Relaxed structures from a DFT study of these cases:
- an O vacancy with added 2 F near the interface of monoclinic HfO2(001) on amorphous SiO2
- an O vacancy near the interface of monoclinic HfO2(001) on amorphous SiO2

They can include metastable forms and reference structures, such as a clean host or a free molecule. Learned potentials proposed many of the starting structures, and made any amorphous part.

A periodic cell (FHf50O178Si39, charge +1), relaxed in r2SCAN:
268
Lattice="11.4649 0 0 0.1224 11.5557 0 0 0 26.6217" pbc="T T T"
O 0.587 4.085 0.034
O 10.527 1.838 0.084
O 2.909 8.653 0.075
O 7.969 8.838 0.109
O 3.492 11.324 0.089
O 1.226 6.732 0.204
O 6.15 4.159 0.28
O 2.811 2.293 0.506
O 9.678 5.271 0.542
O 0.608 9.304 0.494
O 7.477 0.269 0.598
O 5.483 6.997 0.747
Hf 5.699 11.399 0.664
Hf 3.565 6.781 0.933
Hf 10.017 9.007 0.968
Hf 0.806 2.233 1.209
Hf 7.768 4.497 1.22
Hf 9.16 0.789 1.386
Hf 4.725 3.187 1.382
Hf 2.426 10.097 1.544
Hf 0.156 5.577 1.576
O 3.618 4.902 1.739
Hf 6.843 7.992 1.67
O 1.212 0.313 1.77
O 8.315 2.687 1.779
O 5.868 9.731 1.876
O 10.658 7.352 2
O 5.483 1.44 2.35
O 7.767 6.163 2.449
O 10.148 10.688 2.391
O 0.928 3.769 2.536
O 3.304 8.347 2.554
O 10.826 1.746 2.726
O 8.631 8.668 2.717
O 6.309 4.022 2.806
O 1.686 6.271 2.827
O 3.866 10.961 2.783
O 3.559 2.855 3.227
O 10.352 5.119 3.234
O 8.157 0.56 3.266
O 1.262 9.735 3.267
O 5.906 7.582 3.486
Hf 0.226 0.002 3.648
Hf 7.152 2.291 3.673
Hf 2.631 4.621 3.697
Hf 9.512 6.969 3.706
Hf 4.849 9.349 3.743
Hf 3.982 1.052 4.026
Hf 10.87 3.352 4.148
Hf 1.783 7.932 4.126
Hf 8.679 10.306 4.089
Hf 6.331 5.688 4.163
O 1.946 0.791 4.407
O 6.665 10.036 4.45
O 8.862 3.041 4.492
O 4.332 5.398 4.467
O 11.238 7.565 4.565
O 5.876 1.319 5.027
O 10.559 10.553 5.044
O 1.319 3.638 5.098
O 8.232 5.931 5.109
O 3.657 8.254 5.153
O 11.157 1.471 5.336
O 6.606 3.785 5.378
O 2.073 6.079 5.417
O 8.957 8.391 5.372
O 4.383 10.726 5.351
O 3.603 2.043 5.908
O 1.374 8.97 5.932
O 8.289 11.306 5.921
O 10.505 4.379 5.96
O 5.966 6.594 6.048
Hf 1.599 1.741 6.285
Hf 8.485 4.059 6.34
Hf 10.856 8.626 6.342
Hf 6.289 10.967 6.293
Hf 3.937 6.362 6.371
Hf 9.91 0.423 6.708
Hf 5.326 2.755 6.711
Hf 3.116 9.661 6.743
Hf 0.778 5.066 6.782
Hf 7.707 7.353 6.782
O 2.136 11.448 7.044
O 8.973 2.241 7.131
O 4.363 4.534 7.132
O 6.717 9.129 7.099
O 11.315 6.857 7.233
O 6.214 1.053 7.657
O 1.656 3.357 7.714
O 10.885 10.283 7.651
O 8.578 5.657 7.767
O 4.005 7.96 7.765
O 4.782 10.527 7.938
O 0.1 1.299 7.957
O 7.018 3.632 7.991
O 2.445 5.926 8.043
O 9.353 8.202 8.037
O 8.826 0.089 8.523
O 4.287 2.44 8.549
O 2.02 9.312 8.535
O 11.158 4.714 8.632
O 6.669 7.043 8.684
Hf 7.908 1.879 8.903
Hf 5.668 8.814 8.941
Hf 1.086 11.125 8.885
Hf 3.32 4.211 8.969
Hf 10.23 6.519 9.065
Hf 4.697 0.603 9.286
Hf 0.155 2.898 9.376
Hf 7.1 5.212 9.427
Hf 2.489 7.549 9.446
Hf 9.382 9.841 9.359
O 2.698 0.28 9.669
O 7.39 9.553 9.727
O 5.089 4.906 9.849
O 9.631 2.445 9.88
O 0.517 7.123 9.924
O 11.262 10.133 10.22
O 6.583 0.848 10.261
O 2.023 3.177 10.314
O 8.961 5.393 10.408
O 4.415 7.748 10.394
O 7.325 3.302 10.538
O 5.131 10.236 10.518
O 0.456 1.005 10.564
O 2.82 5.604 10.634
O 9.675 7.936 10.736
O 4.308 1.613 11.089
O 2.1 8.826 11.146
O 8.962 10.974 11.142
O 11.248 3.863 11.279
Hf 2.311 1.227 11.544
O 6.708 6.123 11.507
Hf 9.203 3.634 11.6
Hf 4.707 5.918 11.626
Hf 7.048 10.498 11.599
Hf 11.551 8.273 11.717
Hf 10.616 0.015 11.849
Hf 6.12 2.215 11.805
Hf 3.873 9.454 11.912
Hf 1.555 4.59 12.019
O 3.004 11.125 12.33
Hf 8.4 7.029 12.356
O 7.504 8.772 12.35
O 4.997 3.873 12.48
O 1.46 6.893 12.553
O 10.961 9.855 12.718
O 9.623 1.672 12.825
O 7.193 0.693 12.892
O 2.531 2.907 12.876
O 4.013 7.696 13.006
O 7.599 3.097 13.055
O 9.351 4.963 13.091
O 5.439 10.543 13.086
O 0.683 0.647 13.176
O 10.466 7.104 13.192
O 3.268 5.385 13.26
O 4.746 1.632 13.633
Si 3.991 3.157 13.574
Si 2.715 6.878 13.596
Si 8.228 1.73 13.676
O 0.488 4.858 13.658
Si 10.571 5.616 13.962
Si 5 0.076 14.259
O 7.989 6.941 14.317
O 1.561 9.809 14.26
Si 0.794 11.271 14.498
O 3.954 3.635 15.075
O 2.27 7.391 15.051
O 3.882 11.03 15.055
O 10.742 10.999 15.07
O 8.158 1.707 15.296
O 6.091 0.283 15.413
O 10.368 5.378 15.548
Si 1.576 8.774 15.533
O 8.906 9.065 15.578
O 1.488 0.378 15.752
Si 8.107 7.642 15.761
O 11.488 8.615 15.919
Si 10.304 9.735 16.015
Si 6.851 1.413 16.276
Si 2.888 11.09 16.318
O 6.626 7.858 16.354
O 5.97 2.773 16.5
Si 4.571 3.621 16.565
O 2.427 9.563 16.674
O 8.845 6.787 16.947
O 4.664 5.186 16.972
Si 10.135 5.826 17.096
O 3.46 2.914 17.484
O 10.209 10.268 17.518
O 3.45 0.269 17.567
O 11.416 6.648 17.606
O 7.175 0.768 17.718
O 2.458 6.071 17.745
Si 6.056 8.278 17.804
O 4.551 7.698 17.894
O 6.315 9.867 17.873
O 9.959 4.655 18.248
Si 4.028 6.177 18.262
Si 3.083 1.634 18.376
O 1.513 1.593 18.697
Si 1.154 6.397 18.655
Si 7.009 11.054 18.721
O 5.343 5.453 19.106
O 6.833 7.641 19.103
Si 10.036 10.56 19.087
O 10.714 0.353 19.442
O 8.443 10.674 19.384
O 1.267 7.744 19.533
O 0.707 5.155 19.599
O 4.007 1.729 19.682
Si 10.764 4.362 19.671
Si 0.382 1.423 19.844
F 3.421 6.329 19.83
O 11.055 2.809 19.94
O 5.922 11.341 19.877
Si 6.39 6.362 19.974
O 10.714 9.382 19.966
O 7.645 5.444 20.314
O 1.81 10.12 20.444
Si 0.719 8.905 20.473
Si 4.828 0.774 20.691
O 9.969 4.813 21.021
O 1.161 0.982 21.218
O 5.622 6.739 21.366
O 5.879 1.677 21.517
O 3.671 0.002 21.56
Si 8.485 4.969 21.606
Si 2.193 11.225 21.581
O 5.286 4.157 21.932
O 0.577 8.444 22.031
O 7.822 3.563 22.153
Si 6.312 2.975 22.353
Si 5.106 5.673 22.475
O 8.408 6.139 22.754
O 3.621 5.835 23.043
O 1.729 10.584 23.022
Si 0.768 9.298 23.388
O 6.05 5.813 23.792
O 6.106 2.484 23.897
Si 7.441 6.566 24
O 10.801 9.775 23.956
O 10.173 0.684 24.316
O 1.737 4.745 24.327
O 7.166 8.133 24.261
O 11.32 2.97 24.395
Si 3.266 5.2 24.499
O 8.309 10.401 24.488
O 3.571 1.43 24.582
O 1.361 8.37 24.577
O 10.716 5.468 24.758
Si 9.84 10.752 24.786
Si 4.844 2.444 24.88
O 4.157 3.897 24.896
Si 0.381 4.359 25.043
Si 11.138 1.6 25.185
Si 7.311 9.395 25.282
O 8.143 5.988 25.359
O 1.164 1.046 25.668
O 3.493 6.238 25.672
O 5.979 10.185 25.709
Si 9.702 6.18 25.786
Si 2.796 1.088 25.966
O 10.157 7.692 26.011
Si 1.413 8.215 26.174
O 5.248 1.844 26.36
O 9.991 10.762 26.414

A periodic cell (FHf50O178Si39, charge +1), relaxed in r2SCAN:
268
Lattice="11.4649 0 0 0.1224 11.5557 0 0 0 26.6217" pbc="T T T"
O 0.536 4.095 0.048
O 10.487 1.857 0.107
O 2.862 8.651 0.083
O 7.93 8.845 0.118
O 3.437 11.325 0.079
O 1.155 6.75 0.182
O 6.136 4.158 0.282
O 2.767 2.292 0.507
O 9.651 5.299 0.542
O 0.568 9.327 0.48
O 7.432 0.271 0.63
Hf 5.648 11.408 0.697
O 5.426 7.003 0.771
Hf 3.508 6.789 0.975
Hf 9.984 9.02 0.977
Hf 0.774 2.242 1.217
Hf 7.749 4.5 1.221
Hf 9.126 0.794 1.403
Hf 4.707 3.195 1.38
Hf 2.392 10.106 1.54
Hf 0.127 5.588 1.579
O 3.595 4.895 1.744
Hf 6.812 7.984 1.672
O 1.177 0.318 1.769
O 8.291 2.692 1.787
O 5.849 9.726 1.885
O 10.634 7.367 2.001
O 5.466 1.45 2.36
O 10.124 10.692 2.404
O 0.907 3.78 2.542
O 7.744 6.166 2.45
O 3.284 8.366 2.562
O 10.803 1.752 2.736
O 8.604 8.67 2.721
O 6.286 4.029 2.805
O 1.691 6.287 2.799
O 3.858 10.976 2.757
O 3.541 2.857 3.231
O 10.335 5.127 3.234
O 8.139 0.567 3.284
O 1.24 9.739 3.268
O 5.887 7.585 3.496
Hf 0.205 0.007 3.652
Hf 7.133 2.301 3.678
Hf 2.615 4.622 3.695
Hf 9.492 6.976 3.708
Hf 4.832 9.354 3.741
Hf 3.968 1.054 4.026
Hf 1.768 7.938 4.129
Hf 8.664 10.306 4.095
Hf 10.856 3.357 4.151
Hf 6.315 5.689 4.163
O 1.933 0.788 4.403
O 6.65 10.037 4.45
O 8.849 3.051 4.487
O 4.317 5.397 4.466
O 11.226 7.561 4.564
O 5.862 1.317 5.03
O 10.547 10.552 5.05
O 1.309 3.635 5.099
O 8.217 5.931 5.104
O 3.645 8.251 5.155
O 11.145 1.471 5.334
O 4.365 10.726 5.342
O 6.593 3.783 5.372
O 2.058 6.079 5.409
O 8.948 8.389 5.374
O 3.591 2.039 5.907
O 1.362 8.968 5.931
O 8.277 11.297 5.927
O 10.495 4.38 5.96
O 5.954 6.589 6.05
Hf 1.588 1.735 6.282
Hf 8.475 4.057 6.335
Hf 10.848 8.618 6.345
Hf 6.277 10.962 6.29
Hf 3.926 6.358 6.37
Hf 9.903 0.415 6.705
Hf 5.316 2.75 6.708
Hf 3.109 9.654 6.743
Hf 0.773 5.06 6.782
Hf 7.698 7.347 6.78
O 2.128 11.439 7.038
O 8.96 2.232 7.116
O 4.357 4.531 7.131
O 6.71 9.124 7.096
O 11.316 6.853 7.233
O 6.209 1.047 7.654
O 1.654 3.349 7.711
O 10.882 10.274 7.653
O 8.571 5.655 7.75
O 4.002 7.953 7.766
O 0.096 1.29 7.948
O 4.777 10.52 7.928
O 7.012 3.627 7.98
O 2.442 5.917 8.044
O 9.352 8.192 8.04
O 8.825 0.079 8.52
O 4.286 2.434 8.544
O 2.016 9.3 8.533
O 11.16 4.706 8.623
O 6.664 7.035 8.681
Hf 7.904 1.87 8.89
Hf 5.666 8.805 8.937
Hf 1.083 11.114 8.878
Hf 3.322 4.205 8.972
Hf 10.231 6.508 9.066
Hf 4.701 0.595 9.279
Hf 0.163 2.89 9.367
Hf 7.099 5.203 9.414
Hf 9.385 9.834 9.356
Hf 2.491 7.54 9.451
O 2.701 0.266 9.656
O 7.397 9.533 9.723
O 9.636 2.435 9.851
O 5.091 4.895 9.856
O 0.521 7.105 9.934
O 11.268 10.111 10.22
O 6.59 0.831 10.251
O 2.028 3.165 10.307
O 8.961 5.359 10.356
O 4.421 7.734 10.396
O 0.457 0.988 10.548
O 7.322 3.285 10.519
O 5.136 10.225 10.506
O 2.823 5.593 10.645
O 9.679 7.903 10.756
O 4.317 1.605 11.076
O 2.11 8.81 11.147
O 8.976 10.954 11.138
O 11.256 3.853 11.265
Hf 2.316 1.206 11.526
O 6.721 6.115 11.524
Hf 9.204 3.617 11.56
Hf 4.719 5.904 11.635
Hf 7.059 10.477 11.588
Hf 0.102 8.249 11.73
Hf 6.132 2.193 11.795
Hf 10.754 11.545 11.842
Hf 3.887 9.438 11.909
Hf 1.563 4.572 12.027
O 3.027 11.113 12.319
Hf 8.41 7.04 12.375
O 7.49 8.761 12.363
O 5.008 3.85 12.488
O 1.476 6.888 12.586
O 10.989 9.839 12.728
O 9.651 1.655 12.797
O 7.216 0.673 12.879
O 2.542 2.88 12.854
O 7.625 3.077 13.033
O 9.328 4.988 13.005
O 4.033 7.682 13.013
O 0.72 0.637 13.147
O 5.466 10.517 13.071
O 10.5 7.086 13.211
O 3.28 5.371 13.28
O 4.788 1.595 13.607
Si 8.259 1.712 13.648
Si 4 3.1 13.557
Si 2.737 6.869 13.615
O 0.475 4.824 13.656
Si 10.546 5.567 13.921
Si 5.06 0.051 14.245
O 1.608 9.8 14.268
O 8.13 6.996 14.371
Si 0.867 11.28 14.477
O 3.899 3.513 15.069
O 2.329 7.393 15.088
O 3.948 11.011 15.053
O 10.827 11.023 15.081
O 8.215 1.688 15.268
O 6.158 0.249 15.398
O 10.215 5.189 15.466
Si 1.641 8.79 15.559
O 1.569 0.409 15.711
O 8.993 9.167 15.652
Si 8.302 7.689 15.809
O 0.097 8.634 15.997
Si 10.412 9.793 16.071
Si 6.913 1.391 16.248
Si 2.953 11.121 16.308
O 6.013 2.741 16.439
Si 4.622 3.594 16.504
O 6.848 7.809 16.471
O 2.493 9.599 16.684
O 4.791 5.176 16.773
Si 10.265 5.719 16.995
O 9.172 6.907 16.961
O 0.309 6.244 17.237
O 3.505 0.334 17.539
O 3.552 2.987 17.539
O 10.399 10.375 17.566
O 7.262 0.789 17.705
O 4.638 7.736 17.669
Si 6.151 8.329 17.819
Si 4.266 6.176 17.945
O 6.409 9.913 17.859
O 10.002 4.676 18.243
O 2.691 6.048 18.175
Si 3.142 1.679 18.381
Si 1.186 6.406 18.58
O 1.567 1.646 18.704
Si 7.114 11.086 18.727
O 1.023 7.952 19.042
Si 10.172 10.615 19.143
O 6.708 7.73 19.232
O 5.062 5.67 19.253
O 8.557 10.687 19.372
O 10.763 0.446 19.555
O 4.058 1.715 19.691
Si 10.749 4.449 19.705
O 0.603 5.397 19.7
Si 0.469 1.51 19.893
O 6.029 11.373 19.887
O 11.188 2.93 19.992
O 10.894 9.409 19.968
Si 6.197 6.454 20.084
O 7.441 5.478 20.356
O 1.864 10.223 20.398
Si 1.03 8.803 20.475
Si 4.893 0.776 20.699
F 2.317 7.843 20.944
O 9.835 4.856 20.978
O 1.271 1.064 21.249
O 5.906 1.713 21.524
O 5.506 6.829 21.51
O 3.748 0.002 21.58
Si 8.367 5.023 21.597
Si 2.259 11.261 21.579
O 5.237 4.193 21.979
O 0.386 8.597 22.016
O 7.775 3.609 22.188
Si 6.273 3.012 22.383
Si 5.043 5.697 22.566
O 8.322 6.189 22.751
O 1.754 10.609 23.006
O 3.553 5.826 23.112
Si 0.738 9.375 23.39
O 6.058 2.497 23.917
O 5.998 5.802 23.875
Si 7.381 6.587 24.024
O 10.805 9.869 24.016
O 10.07 0.739 24.347
O 7.089 8.151 24.283
O 11.232 2.997 24.409
O 1.692 4.706 24.352
O 8.268 10.399 24.496
O 3.528 1.436 24.585
Si 3.208 5.18 24.557
O 1.329 8.41 24.557
O 10.685 5.505 24.759
Si 9.781 10.796 24.814
Si 4.801 2.44 24.903
O 4.114 3.893 24.965
Si 0.321 4.372 25.058
Si 11.073 1.629 25.201
Si 7.261 9.407 25.3
O 8.114 6.018 25.369
O 1.107 1.067 25.656
O 3.418 6.228 25.723
O 5.939 10.21 25.73
Si 9.671 6.213 25.789
Si 2.741 1.093 25.963
O 10.118 7.729 26.005
Si 1.368 8.233 26.157
O 5.21 1.834 26.376
O 9.93 10.795 26.442

A periodic cell (FHf50O178Si39, charge +1), relaxed in r2SCAN:
268
Lattice="11.4649 0 0 0.1224 11.5557 0 0 0 26.6217" pbc="T T T"
O 0.53 4.075 0.037
O 10.479 1.819 0.087
O 2.848 8.642 0.08
O 7.921 8.835 0.11
O 3.439 11.32 0.089
O 1.151 6.739 0.183
O 6.141 4.153 0.279
O 2.777 2.29 0.512
O 9.644 5.275 0.529
O 0.56 9.317 0.517
O 7.42 0.248 0.633
Hf 5.633 11.394 0.719
O 5.41 7 0.767
Hf 3.492 6.779 0.973
Hf 9.971 9.007 0.98
Hf 0.767 2.225 1.203
Hf 7.752 4.483 1.225
Hf 9.116 0.773 1.391
Hf 4.709 3.187 1.376
Hf 2.392 10.096 1.542
Hf 0.12 5.571 1.573
O 3.598 4.885 1.742
Hf 6.808 7.966 1.665
O 1.18 0.308 1.77
O 8.289 2.673 1.784
O 5.86 9.711 1.899
O 10.627 7.346 2.001
O 5.466 1.444 2.359
O 7.743 6.154 2.448
O 10.122 10.68 2.399
O 0.907 3.767 2.531
O 3.284 8.358 2.56
O 10.8 1.743 2.725
O 8.601 8.658 2.719
O 3.871 10.967 2.749
O 6.29 4.016 2.806
O 1.691 6.278 2.788
O 3.546 2.85 3.232
O 10.329 5.111 3.227
O 8.137 0.553 3.281
O 1.248 9.736 3.277
O 5.888 7.571 3.494
Hf 0.204 0 3.648
Hf 7.136 2.288 3.677
Hf 2.614 4.612 3.687
Hf 9.491 6.965 3.706
Hf 4.836 9.342 3.741
Hf 3.969 1.047 4.024
Hf 10.857 3.344 4.144
Hf 1.768 7.927 4.125
Hf 8.663 10.294 4.092
Hf 6.315 5.677 4.163
O 1.934 0.782 4.398
O 8.85 3.037 4.487
O 4.317 5.389 4.462
O 6.651 10.024 4.455
O 11.226 7.553 4.558
O 5.863 1.306 5.028
O 10.547 10.541 5.045
O 1.308 3.625 5.091
O 8.219 5.919 5.108
O 3.646 8.239 5.153
O 11.145 1.461 5.327
O 4.365 10.717 5.338
O 6.596 3.772 5.372
O 2.056 6.069 5.399
O 8.947 8.379 5.37
O 3.594 2.029 5.907
O 1.364 8.956 5.93
O 8.278 11.29 5.926
O 10.496 4.371 5.955
O 5.956 6.579 6.051
Hf 1.59 1.729 6.276
Hf 8.477 4.05 6.334
Hf 10.847 8.612 6.339
Hf 6.278 10.954 6.289
Hf 3.926 6.351 6.363
Hf 9.904 0.408 6.702
Hf 5.32 2.74 6.705
Hf 3.11 9.647 6.738
Hf 0.771 5.054 6.774
Hf 7.7 7.338 6.781
O 2.129 11.432 7.03
O 8.969 2.228 7.118
O 4.357 4.521 7.12
O 6.714 9.115 7.095
O 11.313 6.845 7.227
O 10.884 10.268 7.646
O 6.214 1.04 7.651
O 1.655 3.346 7.703
O 8.578 5.644 7.765
O 4.005 7.946 7.763
O 0.099 1.287 7.942
O 4.78 10.512 7.925
O 7.016 3.622 7.981
O 2.443 5.914 8.027
O 9.353 8.188 8.031
O 8.832 0.076 8.52
O 4.291 2.428 8.543
O 2.017 9.297 8.526
O 11.159 4.702 8.623
O 6.673 7.03 8.684
Hf 7.915 1.869 8.892
Hf 5.672 8.8 8.934
Hf 1.085 11.111 8.87
Hf 3.327 4.2 8.956
Hf 10.234 6.508 9.063
Hf 4.707 0.588 9.275
Hf 0.162 2.886 9.363
Hf 7.109 5.197 9.422
Hf 2.496 7.534 9.437
Hf 9.388 9.826 9.352
O 2.705 0.257 9.65
O 7.4 9.528 9.724
O 5.097 4.902 9.838
O 9.641 2.437 9.864
O 0.527 7.105 9.915
O 6.599 0.827 10.245
O 11.272 10.111 10.211
O 2.034 3.16 10.293
O 8.971 5.376 10.402
O 4.425 7.731 10.393
O 0.46 0.985 10.541
O 7.335 3.288 10.519
O 5.145 10.222 10.505
O 2.825 5.594 10.619
O 9.682 7.915 10.735
O 4.322 1.59 11.072
O 2.113 8.813 11.129
O 8.978 10.95 11.135
O 11.267 3.852 11.267
Hf 2.317 1.2 11.517
O 6.724 6.109 11.526
Hf 9.221 3.627 11.585
Hf 4.722 5.91 11.617
Hf 7.068 10.463 11.594
Hf 0.098 8.263 11.706
Hf 6.142 2.187 11.78
Hf 10.755 11.546 11.838
Hf 3.887 9.443 11.902
Hf 1.581 4.572 11.999
O 3.026 11.112 12.322
O 5.007 3.844 12.443
Hf 8.419 7.022 12.381
O 7.524 8.753 12.373
O 1.48 6.915 12.563
O 10.995 9.84 12.715
O 9.65 1.655 12.8
O 2.545 2.878 12.835
O 7.219 0.668 12.872
O 7.617 3.076 13.028
O 4.034 7.706 13.019
O 0.72 0.642 13.144
O 9.387 4.929 13.097
O 5.46 10.507 13.075
O 3.288 5.395 13.236
O 10.497 7.082 13.179
Si 4.011 3.095 13.518
O 4.789 1.593 13.601
Si 8.254 1.711 13.645
O 0.532 4.854 13.642
Si 2.736 6.883 13.599
Si 10.607 5.596 13.952
Si 5.045 0.045 14.241
O 1.604 9.807 14.266
O 8.113 6.929 14.369
Si 0.846 11.279 14.472
O 3.931 3.583 15.003
O 10.794 11.024 15.04
O 2.301 7.388 15.074
O 3.926 11.041 15.063
O 8.196 1.698 15.264
O 6.157 0.232 15.381
O 10.444 5.357 15.546
Si 1.621 8.789 15.549
O 8.979 9.106 15.589
O 1.529 0.398 15.728
Si 8.264 7.646 15.799
O 11.54 8.653 15.98
Si 10.366 9.791 16.022
Si 6.89 1.387 16.232
Si 2.923 11.117 16.316
O 5.966 2.718 16.431
O 6.8 7.826 16.43
Si 4.594 3.599 16.461
O 2.477 9.588 16.683
O 4.8 5.161 16.787
O 9.073 6.86 16.992
Si 10.301 5.812 17.101
O 3.435 2.979 17.395
O 10.262 10.401 17.497
O 3.457 0.325 17.564
O 0.203 6.534 17.575
O 7.237 0.788 17.687
O 4.607 7.717 17.67
Si 6.119 8.319 17.796
Si 4.245 6.154 17.949
O 6.364 9.907 17.851
O 2.669 5.988 18.146
O 10.076 4.642 18.248
Si 3.141 1.719 18.343
Si 7.068 11.09 18.702
O 1.613 1.671 18.831
Si 1.245 6.351 18.795
Si 10.095 10.593 19.083
O 6.7 7.715 19.198
O 5.043 5.664 19.265
O 8.498 10.711 19.375
O 10.801 0.354 19.517
O 4.21 1.9 19.528
O 1.352 7.701 19.65
Si 10.777 4.343 19.725
O 0.716 5.151 19.738
O 5.974 11.405 19.847
O 10.743 9.339 19.872
Si 0.468 1.417 19.961
O 11.108 2.803 20.066
Si 6.194 6.452 20.072
O 7.445 5.485 20.352
O 1.762 10.157 20.422
Si 0.726 8.917 20.487
Si 4.934 0.933 20.6
O 9.854 4.859 20.96
O 1.276 0.912 21.298
O 3.66 0.358 21.432
O 6 1.793 21.434
O 5.502 6.845 21.495
Si 8.392 5.055 21.588
Si 2.371 11.022 21.699
O 5.253 4.216 21.988
O 0.5 8.486 22.041
O 7.804 3.66 22.227
F 3.381 9.818 22.259
Si 6.306 3.049 22.379
Si 5.051 5.722 22.566
O 8.344 6.239 22.724
O 3.555 5.834 23.109
O 1.393 10.744 23.067
Si 0.607 9.341 23.405
O 6.054 2.463 23.882
O 6.014 5.839 23.864
Si 7.401 6.621 24.003
O 10.598 9.7 23.963
O 10.132 0.658 24.317
O 1.695 4.668 24.338
O 7.108 8.182 24.267
O 11.225 2.963 24.402
Si 3.206 5.162 24.544
O 8.179 10.485 24.535
O 3.53 1.421 24.584
O 1.263 8.439 24.586
O 10.692 5.483 24.75
Si 9.731 10.755 24.8
Si 4.809 2.423 24.886
O 4.133 3.883 24.931
Si 0.319 4.339 25.045
Si 11.085 1.585 25.186
O 8.125 6.029 25.34
Si 7.225 9.423 25.31
O 1.12 1.068 25.679
O 3.402 6.197 25.723
Si 9.677 6.195 25.779
O 5.885 10.175 25.765
Si 2.754 1.089 25.97
O 10.132 7.704 26.021
Si 1.344 8.232 26.174
O 5.216 1.829 26.365
O 9.923 10.759 26.425
